Relaxed structures: P-3m1 SnS2(0001) on R-3m RbPrSe2(10-14)

11 cells of SnS2(0001) on 3 of RbPrSe2(10-14), with [5-4-10] along [20-2-1]; the film is strained by +1.1% and −4.6% in the plane and +1.5% along its normal. The learned potential PET-MAD placed the film on the substrate, for up to three pairs of terminations. DFT then relaxed up to 6 Å on each side of the interface, with the rest of the substrate held and the rest of the film rigid, and the same atoms of each slab alone.

The interface (18 Pr, 18 Rb, 88 S, 36 Se and 44 Sn atoms), relaxed in r2SCAN+rVV10:
204
Lattice="0 9.3979 0 -13.1334 0 0 0 0 53.76" pbc="T T F"
Se -13.13 1.775 6.679
Se -8.753 1.775 6.679
Se -4.375 1.775 6.679
Rb -10.939 8.479 6.744
Rb -6.561 8.479 6.744
Rb -2.183 8.479 6.744
Pr -10.945 3.685 7.061
Pr -6.567 3.685 7.061
Pr -2.189 3.685 7.061
Se -8.755 5.785 7.07
Se -4.378 5.785 7.07
Se 0 5.785 7.07
Se -10.945 3.831 9.972
Se -6.567 3.831 9.972
Se -2.189 3.831 9.972
Rb -13.132 1.173 10.073
Rb -8.754 1.173 10.073
Rb -4.377 1.173 10.073
Pr -8.757 5.929 10.064
Pr -4.379 5.929 10.064
Pr -0.002 5.929 10.064
Se -10.949 7.962 10.26
Se -6.571 7.962 10.26
Se -2.193 7.962 10.26
Se -8.756 5.931 13.118
Se -4.378 5.931 13.118
Se 0 5.931 13.118
Rb -10.944 3.28 13.311
Rb -6.567 3.28 13.311
Rb -2.189 3.28 13.311
Pr -10.944 7.979 13.311
Pr -6.567 7.979 13.311
Pr -2.189 7.979 13.311
Se -8.756 0.629 13.503
Se -4.378 0.629 13.503
Se 0 0.629 13.503
Se -10.944 7.97 16.314
Se -6.567 7.97 16.314
Se -2.189 7.97 16.314
Pr -8.756 0.62 16.507
Pr -4.378 0.62 16.507
Pr 0 0.62 16.507
Rb -8.756 5.319 16.507
Rb -4.378 5.319 16.507
Rb 0 5.319 16.507
Se -10.944 2.668 16.699
Se -6.567 2.668 16.699
Se -2.189 2.668 16.699
Se -8.753 0.602 19.53
Se -4.374 0.602 19.532
Se -0.002 0.602 19.526
Pr -10.945 2.622 19.718
Pr -6.561 2.622 19.732
Pr -2.19 2.627 19.725
Rb -10.939 7.372 19.689
Rb -6.567 7.377 19.71
Rb -2.186 7.376 19.675
Se -13.13 4.704 19.859
Se -8.75 4.695 19.872
Se -4.377 4.708 19.864
Se -10.968 2.7 22.69
Se -6.545 2.715 22.716
Se -2.195 2.737 22.705
Pr -13.121 4.794 22.752
Pr -8.749 4.754 22.765
Pr -4.355 4.807 22.759
Se -10.903 6.721 22.997
Se -6.57 6.722 23.04
Se -2.155 6.766 22.977
Rb -8.774 0.031 23.062
Rb -13.13 0.059 23.052
Rb -4.353 0.066 23.092
S -11.267 0.357 26.019
S -0.521 2.915 26.036
S -3.001 5.411 26.038
S -12.521 6.283 25.986
S -7.68 1.185 26.097
S -4.138 2.028 26.098
S -10.034 3.796 26.059
S -6.504 4.598 26.105
S -8.852 7.171 26.064
S -5.29 8.04 26.131
S -1.753 8.918 26.052
Sn -0.141 0.897 27.533
Sn -9.679 1.761 27.549
Sn -12.092 4.325 27.535
Sn -1.339 6.865 27.485
Sn -10.877 7.731 27.482
Sn -3.734 0.043 27.625
Sn -6.106 2.614 27.613
Sn -2.539 3.458 27.558
Sn -8.494 5.174 27.607
Sn -4.918 6.008 27.605
Sn -7.308 8.586 27.606
S -11.681 2.317 29.008
S -0.952 4.875 29.019
S -10.523 5.747 29.022
S -3.283 7.408 29.047
S -12.869 8.274 28.974
S -9.337 9.143 29.032
S -5.736 0.605 29.104
S -2.113 1.468 29.051
S -8.126 3.154 29.077
S -4.521 4.005 29.094
S -6.906 6.578 29.092
S -11.303 0.279 32.116
S -7.721 1.134 32.116
S -4.139 1.988 32.116
S -0.557 2.842 32.116
S -10.109 3.697 32.116
S -6.527 4.551 32.116
S -2.945 5.405 32.116
S -12.497 6.26 32.116
S -8.915 7.114 32.116
S -5.333 7.968 32.116
S -1.751 8.823 32.116
Sn -0.158 0.844 33.603
Sn -9.71 1.698 33.603
Sn -6.128 2.552 33.603
Sn -2.546 3.407 33.603
Sn -12.098 4.261 33.603
Sn -8.516 5.115 33.603
Sn -4.934 5.97 33.603
Sn -1.352 6.824 33.603
Sn -10.904 7.678 33.603
Sn -7.322 8.533 33.603
Sn -3.74 9.387 33.603
S -5.73 0.552 35.09
S -2.148 1.407 35.09
S -11.699 2.261 35.09
S -8.118 3.116 35.09
S -4.536 3.97 35.09
S -0.954 4.824 35.09
S -10.505 5.679 35.09
S -6.924 6.533 35.09
S -3.342 7.387 35.09
S -12.893 8.242 35.09
S -9.312 9.096 35.09
S -11.303 0.279 38.135
S -7.721 1.134 38.135
S -4.139 1.988 38.135
S -0.557 2.842 38.135
S -10.109 3.697 38.135
S -6.527 4.551 38.135
S -2.945 5.405 38.135
S -12.497 6.26 38.135
S -8.915 7.114 38.135
S -5.333 7.968 38.135
S -1.751 8.823 38.135
Sn -0.158 0.844 39.622
Sn -9.71 1.698 39.622
Sn -6.128 2.552 39.622
Sn -2.546 3.407 39.622
Sn -12.098 4.261 39.622
Sn -8.516 5.115 39.622
Sn -4.934 5.97 39.622
Sn -1.352 6.824 39.622
Sn -10.904 7.678 39.622
Sn -7.322 8.533 39.622
Sn -3.74 9.387 39.622
S -5.73 0.552 41.108
S -2.148 1.407 41.108
S -11.699 2.261 41.108
S -8.118 3.116 41.108
S -4.536 3.97 41.108
S -0.954 4.824 41.108
S -10.505 5.679 41.108
S -6.924 6.533 41.108
S -3.342 7.387 41.108
S -12.893 8.242 41.108
S -9.312 9.096 41.108
S -11.319 0.208 44.139
S -7.737 1.062 44.139
S -4.155 1.917 44.139
S -0.574 2.771 44.139
S -10.125 3.626 44.139
S -6.543 4.48 44.139
S -2.962 5.334 44.139
S -12.513 6.189 44.139
S -8.931 7.043 44.139
S -5.349 7.897 44.139
S -1.768 8.752 44.139
Sn -0.174 0.773 45.626
Sn -9.726 1.627 45.626
Sn -6.144 2.481 45.626
Sn -2.562 3.336 45.626
Sn -12.114 4.19 45.626
Sn -8.532 5.044 45.626
Sn -4.95 5.899 45.626
Sn -1.368 6.753 45.626
Sn -10.92 7.607 45.626
Sn -7.338 8.462 45.626
Sn -3.756 9.316 45.626
S -5.747 0.482 47.114
S -2.165 1.336 47.114
S -11.716 2.19 47.114
S -8.134 3.045 47.114
S -4.553 3.899 47.114
S -0.971 4.753 47.114
S -10.522 5.608 47.114
S -6.941 6.462 47.114
S -3.359 7.316 47.114
S -12.91 8.171 47.114
S -9.328 9.025 47.114

The strained slab of P-3m1 SnS2(0001) alone (88 S and 44 Sn atoms), relaxed in r2SCAN+rVV10:
132
Lattice="0 9.3979 0 -13.1334 0 0 0 0 34.56" pbc="T T F"
S -11.291 0.334 6.78
S -7.71 1.189 6.78
S -4.126 2.044 6.78
S -0.545 2.897 6.78
S -10.098 3.752 6.781
S -6.514 4.606 6.78
S -2.933 5.46 6.781
S -12.485 6.315 6.78
S -8.902 7.169 6.78
S -5.322 8.023 6.78
S -1.74 8.879 6.78
Sn -3.728 0.045 8.267
Sn -0.146 0.899 8.266
Sn -9.698 1.754 8.267
Sn -6.115 2.608 8.267
Sn -2.533 3.462 8.267
Sn -12.086 4.316 8.267
Sn -8.503 5.171 8.267
Sn -4.922 6.025 8.267
Sn -1.34 6.88 8.267
Sn -10.891 7.734 8.267
Sn -7.31 8.588 8.267
S -5.719 0.606 9.754
S -2.136 1.46 9.754
S -11.69 2.313 9.754
S -8.106 3.168 9.754
S -4.524 4.024 9.754
S -0.944 4.879 9.754
S -10.495 5.732 9.753
S -6.913 6.587 9.753
S -3.332 7.44 9.753
S -12.882 8.297 9.752
S -9.3 9.15 9.753
S -11.31 0.252 12.783
S -7.729 1.106 12.783
S -4.147 1.961 12.783
S -0.565 2.815 12.783
S -10.117 3.67 12.783
S -6.535 4.524 12.783
S -2.953 5.378 12.783
S -12.505 6.233 12.783
S -8.923 7.087 12.783
S -5.341 7.941 12.783
S -1.759 8.796 12.783
Sn -0.166 0.817 14.27
Sn -9.718 1.671 14.27
Sn -6.136 2.525 14.27
Sn -2.554 3.38 14.27
Sn -12.106 4.234 14.27
Sn -8.524 5.088 14.27
Sn -4.942 5.943 14.27
Sn -1.36 6.797 14.27
Sn -10.912 7.651 14.27
Sn -7.33 8.506 14.27
Sn -3.748 9.36 14.27
S -5.738 0.525 15.756
S -2.156 1.38 15.756
S -11.707 2.234 15.756
S -8.126 3.088 15.756
S -4.544 3.943 15.756
S -0.962 4.797 15.756
S -10.514 5.651 15.756
S -6.932 6.506 15.756
S -3.35 7.36 15.756
S -12.901 8.214 15.756
S -9.319 9.069 15.756
S -11.31 0.252 18.802
S -7.729 1.106 18.802
S -4.147 1.961 18.802
S -0.565 2.815 18.802
S -10.117 3.67 18.802
S -6.535 4.524 18.802
S -2.953 5.378 18.802
S -12.505 6.233 18.802
S -8.923 7.087 18.802
S -5.341 7.941 18.802
S -1.759 8.796 18.802
Sn -0.166 0.817 20.289
Sn -9.718 1.671 20.289
Sn -6.136 2.525 20.289
Sn -2.554 3.38 20.289
Sn -12.106 4.234 20.289
Sn -8.524 5.088 20.289
Sn -4.942 5.943 20.289
Sn -1.36 6.797 20.289
Sn -10.912 7.651 20.289
Sn -7.33 8.506 20.289
Sn -3.748 9.36 20.289
S -5.738 0.525 21.775
S -2.156 1.38 21.775
S -11.707 2.234 21.775
S -8.126 3.088 21.775
S -4.544 3.943 21.775
S -0.962 4.797 21.775
S -10.514 5.651 21.775
S -6.932 6.506 21.775
S -3.35 7.36 21.775
S -12.901 8.214 21.775
S -9.319 9.069 21.775
S -11.327 0.181 24.806
S -7.745 1.035 24.806
S -4.163 1.89 24.806
S -0.582 2.744 24.806
S -10.133 3.598 24.806
S -6.551 4.453 24.806
S -2.97 5.307 24.806
S -12.521 6.161 24.806
S -8.939 7.016 24.806
S -5.357 7.87 24.806
S -1.776 8.724 24.806
Sn -0.182 0.745 26.293
Sn -9.734 1.6 26.293
Sn -6.152 2.454 26.293
Sn -2.57 3.308 26.293
Sn -12.122 4.163 26.293
Sn -8.54 5.017 26.293
Sn -4.958 5.872 26.293
Sn -1.376 6.726 26.293
Sn -10.928 7.58 26.293
Sn -7.346 8.435 26.293
Sn -3.764 9.289 26.293
S -5.755 0.455 27.78
S -2.173 1.309 27.78
S -11.724 2.163 27.78
S -8.142 3.018 27.78
S -4.561 3.872 27.78
S -0.979 4.726 27.78
S -10.53 5.581 27.78
S -6.949 6.435 27.78
S -3.367 7.289 27.78
S -12.918 8.144 27.78
S -9.336 8.998 27.78
